Relaxed crystal structures

Ba6Nd2YMo3O18 (C2/m), relaxed in r2SCAN+U:
{"group": "C2/m", "cell": {"a": 18.778, "b": 8.64, "c": 5.97, "beta": 107.45}, "sites": [["Ba", "4g", 0, 0.2408, 0], ["Ba", "8j", 0.1647, 0.2477, 0.6617], ["Nd", "4i", 0.3343, 0, 0.836], ["Y", "2c", 0, 0, 0.5], ["Mo", "2d", 0, 0.5, 0.5], ["Mo", "4i", 0.1658, 0, 0.1642], ["O", "4h", 0, 0.2626, 0.5], ["O", "4i", 0.0762, 0, 0.8668], ["O", "4i", 0.0984, 0, 0.3538], ["O", "4i", 0.2271, 0, 0.9621], ["O", "4i", 0.2541, 0, 0.4507], ["O", "4i", 0.4063, 0, 0.2261], ["O", "4i", 0.4415, 0, 0.7116], ["O", "8j", 0.1651, 0.2325, 0.1674]]}

Ba10Ca4MnMo5O30 (I4/m), relaxed in r2SCAN+U:
{"group": "I4/m", "cell": {"a": 13.187, "c": 8.385}, "sites": [["Ba", "16i", 0.1972, 0.0991, 0.2459], ["Ba", "4d", 0, 0.5, 0.25], ["Mn", "2a", 0, 0, 0], ["Ca", "8h", 0.4008, 0.2002, 0], ["Mo", "2b", 0, 0, 0.5], ["Mo", "8h", 0.2984, 0.9008, 0], ["O", "4e", 0, 0, 0.2677], ["O", "16i", 0.4021, 0.2028, 0.2714], ["O", "8h", 0.1543, 0.937, 0], ["O", "8h", 0.4398, 0.8696, 0], ["O", "8h", 0.3313, 0.043, 0], ["O", "8h", 0.2646, 0.7602, 0], ["O", "8h", 0.4687, 0.3584, 0]]}

LiBa8Mg2MnMo4O24 (I4/mmm), relaxed in r2SCAN+U:
{"group": "I4/mmm", "cell": {"a": 8.132, "c": 16.103}, "sites": [["Ba", "16m", 0.2512, 0.2512, 0.1232], ["Mn", "2a", 0, 0, 0], ["Li", "2b", 0, 0, 0.5], ["Mg", "4d", 0, 0.5, 0.25], ["Mo", "4c", 0, 0.5, 0], ["Mo", "4e", 0, 0, 0.2504], ["O", "8i", 0.2604, 0, 0], ["O", "8j", 0.2328, 0.5, 0], ["O", "4e", 0, 0, 0.1188], ["O", "4e", 0, 0, 0.3637], ["O", "8g", 0, 0.5, 0.1202], ["O", "16n", 0, 0.236, 0.2452]]}

Ba6Mg2CrTaMo2O18 (Immm), relaxed in r2SCAN+U:
{"group": "Immm", "cell": {"a": 17.159, "b": 8.093, "c": 5.72}, "sites": [["Ba", "4h", 0, 0.2532, 0.5], ["Ba", "8n", 0.1652, 0.2517, 0], ["Cr", "2a", 0, 0, 0], ["Ta", "2d", 0.5, 0, 0.5], ["Mg", "4e", 0.3352, 0, 0], ["Mo", "4f", 0.3333, 0.5, 0], ["O", "4g", 0, 0.2489, 0], ["O", "8n", 0.3338, 0.264, 0], ["O", "8m", 0.0839, 0, 0.2551], ["O", "8m", 0.2434, 0, 0.2617], ["O", "8m", 0.4176, 0, 0.2578]]}

Ba6Mg2MnHfMo2O18 (Immm), relaxed in r2SCAN+U:
{"group": "Immm", "cell": {"a": 17.246, "b": 8.08, "c": 5.731}, "sites": [["Ba", "4h", 0, 0.2689, 0.5], ["Ba", "8n", 0.1624, 0.2606, 0], ["Hf", "2a", 0, 0, 0], ["Mn", "2d", 0.5, 0, 0.5], ["Mg", "4e", 0.3372, 0, 0], ["Mo", "4f", 0.3292, 0.5, 0], ["O", "4g", 0, 0.2552, 0], ["O", "8n", 0.3331, 0.2645, 0], ["O", "8m", 0.086, 0, 0.2578], ["O", "8m", 0.2448, 0, 0.2608], ["O", "8m", 0.4198, 0, 0.2639]]}

Ba4Sr2Mg2MnHfMo2O18 (Immm), relaxed in r2SCAN+U:
{"group": "Immm", "cell": {"a": 17.163, "b": 8.02, "c": 5.679}, "sites": [["Sr", "4h", 0, 0.2799, 0.5], ["Ba", "8n", 0.1625, 0.2611, 0], ["Hf", "2a", 0, 0, 0], ["Mn", "2d", 0.5, 0, 0.5], ["Mg", "4e", 0.3375, 0, 0], ["Mo", "4f", 0.331, 0.5, 0], ["O", "4g", 0, 0.2562, 0], ["O", "8n", 0.3356, 0.2631, 0], ["O", "8m", 0.0849, 0, 0.2595], ["O", "8m", 0.2444, 0, 0.2599], ["O", "8m", 0.4218, 0, 0.2575]]}

Ba6Mg2MnHfMo2O18 (Immm), relaxed in r2SCAN:
{"group": "Immm", "cell": {"a": 17.238, "b": 8.077, "c": 5.729}, "sites": [["Ba", "4h", 0, 0.2688, 0.5], ["Ba", "8n", 0.1623, 0.2606, 0], ["Hf", "2a", 0, 0, 0], ["Mn", "2d", 0.5, 0, 0.5], ["Mg", "4e", 0.3374, 0, 0], ["Mo", "4f", 0.3291, 0.5, 0], ["O", "4g", 0, 0.2553, 0], ["O", "8n", 0.3331, 0.2644, 0], ["O", "8m", 0.086, 0, 0.2579], ["O", "8m", 0.2449, 0, 0.2606], ["O", "8m", 0.4201, 0, 0.2643]]}

Ba6Zn2MnHfMo2O18 (Immm), relaxed in r2SCAN:
{"group": "Immm", "cell": {"a": 17.281, "b": 8.073, "c": 5.736}, "sites": [["Ba", "4h", 0, 0.2679, 0.5], ["Ba", "8n", 0.1631, 0.2606, 0], ["Hf", "2a", 0, 0, 0], ["Mn", "2d", 0.5, 0, 0.5], ["Zn", "4e", 0.3403, 0, 0], ["Mo", "4f", 0.3296, 0.5, 0], ["O", "4g", 0, 0.2557, 0], ["O", "8n", 0.3337, 0.2644, 0], ["O", "8m", 0.0856, 0, 0.2579], ["O", "8m", 0.2438, 0, 0.2613], ["O", "8m", 0.4202, 0, 0.2651]]}

Ba6Zn2MnHfMo2O18 (Immm), relaxed in r2SCAN+U:
{"group": "Immm", "cell": {"a": 17.287, "b": 8.077, "c": 5.738}, "sites": [["Ba", "4h", 0, 0.2681, 0.5], ["Ba", "8n", 0.1631, 0.2606, 0], ["Hf", "2a", 0, 0, 0], ["Mn", "2d", 0.5, 0, 0.5], ["Zn", "4e", 0.3401, 0, 0], ["Mo", "4f", 0.3297, 0.5, 0], ["O", "4g", 0, 0.2556, 0], ["O", "8n", 0.3337, 0.2645, 0], ["O", "8m", 0.0856, 0, 0.2579], ["O", "8m", 0.2437, 0, 0.2615], ["O", "8m", 0.4199, 0, 0.2645]]}

Ba6Mg2MnSnMo2O18 (Immm), relaxed in r2SCAN:
{"group": "Immm", "cell": {"a": 17.201, "b": 8.078, "c": 5.718}, "sites": [["Ba", "4h", 0, 0.2672, 0.5], ["Ba", "8n", 0.1615, 0.2598, 0], ["Sn", "2a", 0, 0, 0], ["Mn", "2d", 0.5, 0, 0.5], ["Mg", "4e", 0.3378, 0, 0], ["Mo", "4f", 0.3291, 0.5, 0], ["O", "4g", 0, 0.2543, 0], ["O", "8n", 0.3332, 0.2645, 0], ["O", "8m", 0.0855, 0, 0.2563], ["O", "8m", 0.2447, 0, 0.2613], ["O", "8m", 0.42, 0, 0.2644]]}

Ba6Mg2MnThMo2O18 (Immm), relaxed in r2SCAN:
{"group": "Immm", "cell": {"a": 17.57, "b": 8.232, "c": 5.796}, "sites": [["Ba", "4h", 0, 0.2779, 0.5], ["Ba", "8n", 0.1641, 0.2633, 0], ["Th", "2a", 0, 0, 0], ["Mn", "2d", 0.5, 0, 0.5], ["Mg", "4e", 0.3364, 0, 0], ["Mo", "4f", 0.3239, 0.5, 0], ["O", "4g", 0, 0.2698, 0], ["O", "8n", 0.3288, 0.2671, 0], ["O", "8m", 0.0939, 0, 0.2691], ["O", "8m", 0.2491, 0, 0.2615], ["O", "8m", 0.4206, 0, 0.2617]]}

Ba6Mg2MnHfMo2O18 (I4/mmm), relaxed in r2SCAN+U:
{"group": "I4/mmm", "cell": {"a": 5.71, "c": 24.418}, "sites": [["Ba", "4d", 0, 0.5, 0.25], ["Ba", "8g", 0, 0.5, 0.0825], ["Hf", "2a", 0, 0, 0], ["Mn", "2b", 0, 0, 0.5], ["Mo", "4e", 0, 0, 0.1693], ["Mg", "4e", 0, 0, 0.3376], ["O", "4e", 0, 0, 0.0864], ["O", "4e", 0, 0, 0.2468], ["O", "4e", 0, 0, 0.4218], ["O", "8h", 0.2565, 0.2565, 0], ["O", "16m", 0.2369, 0.2369, 0.1674]]}

Ba6Mg2MnZrMo2O18 (I4/mmm), relaxed in r2SCAN+U:
{"group": "I4/mmm", "cell": {"a": 5.715, "c": 24.454}, "sites": [["Ba", "4d", 0, 0.5, 0.25], ["Ba", "8g", 0, 0.5, 0.0828], ["Zr", "2a", 0, 0, 0], ["Mn", "2b", 0, 0, 0.5], ["Mo", "4e", 0, 0, 0.1696], ["Mg", "4e", 0, 0, 0.3375], ["O", "4e", 0, 0, 0.087], ["O", "4e", 0, 0, 0.247], ["O", "4e", 0, 0, 0.4217], ["O", "8h", 0.2575, 0.2575, 0], ["O", "16m", 0.2368, 0.2368, 0.1675]]}

Sr2MgMoO6 (I4/m), relaxed in r2SCAN+U:
{"group": "I4/m", "cell": {"a": 5.559, "c": 7.961}, "sites": [["Sr", "4d", 0, 0.5, 0.25], ["Mg", "2a", 0, 0, 0], ["Mo", "2b", 0, 0, 0.5], ["O", "4e", 0, 0, 0.2591], ["O", "8h", 0.295, 0.2236, 0]]}

Ba6Zn2MnHfMo2O18 (I4/mmm), relaxed in r2SCAN:
{"group": "I4/mmm", "cell": {"a": 5.702, "c": 24.542}, "sites": [["Ba", "4d", 0, 0.5, 0.25], ["Ba", "8g", 0, 0.5, 0.0825], ["Hf", "2a", 0, 0, 0], ["Mn", "2b", 0, 0, 0.5], ["Mo", "4e", 0, 0, 0.1689], ["Zn", "4e", 0, 0, 0.3401], ["O", "4e", 0, 0, 0.086], ["O", "4e", 0, 0, 0.2455], ["O", "4e", 0, 0, 0.4225], ["O", "8h", 0.257, 0.257, 0], ["O", "16m", 0.2371, 0.2371, 0.1668]]}

Ba4Sr2Mg2MnZrMo2O18 (Immm), relaxed in r2SCAN+U:
{"group": "Immm", "cell": {"a": 17.19, "b": 8.027, "c": 5.686}, "sites": [["Sr", "4h", 0, 0.2804, 0.5], ["Ba", "8n", 0.1625, 0.261, 0], ["Zr", "2a", 0, 0, 0], ["Mn", "2d", 0.5, 0, 0.5], ["Mg", "4e", 0.3375, 0, 0], ["Mo", "4f", 0.3304, 0.5, 0], ["O", "4g", 0, 0.2572, 0], ["O", "8n", 0.3352, 0.2632, 0], ["O", "8m", 0.0856, 0, 0.2606], ["O", "8m", 0.2447, 0, 0.2598], ["O", "8m", 0.4218, 0, 0.2574]]}

Ba4Sr2Mg2MnTiMo2O18 (Immm), relaxed in r2SCAN+U:
{"group": "Immm", "cell": {"a": 17.006, "b": 7.947, "c": 5.642}, "sites": [["Sr", "4h", 0, 0.2736, 0.5], ["Ba", "8n", 0.1615, 0.259, 0], ["Ti", "2a", 0, 0, 0], ["Mn", "2d", 0.5, 0, 0.5], ["Mg", "4e", 0.3378, 0, 0], ["Mo", "4f", 0.3335, 0.5, 0], ["O", "4g", 0, 0.2466, 0], ["O", "8n", 0.3377, 0.2617, 0], ["O", "8m", 0.0816, 0, 0.2535], ["O", "8m", 0.2428, 0, 0.2599], ["O", "8m", 0.4218, 0, 0.2587]]}
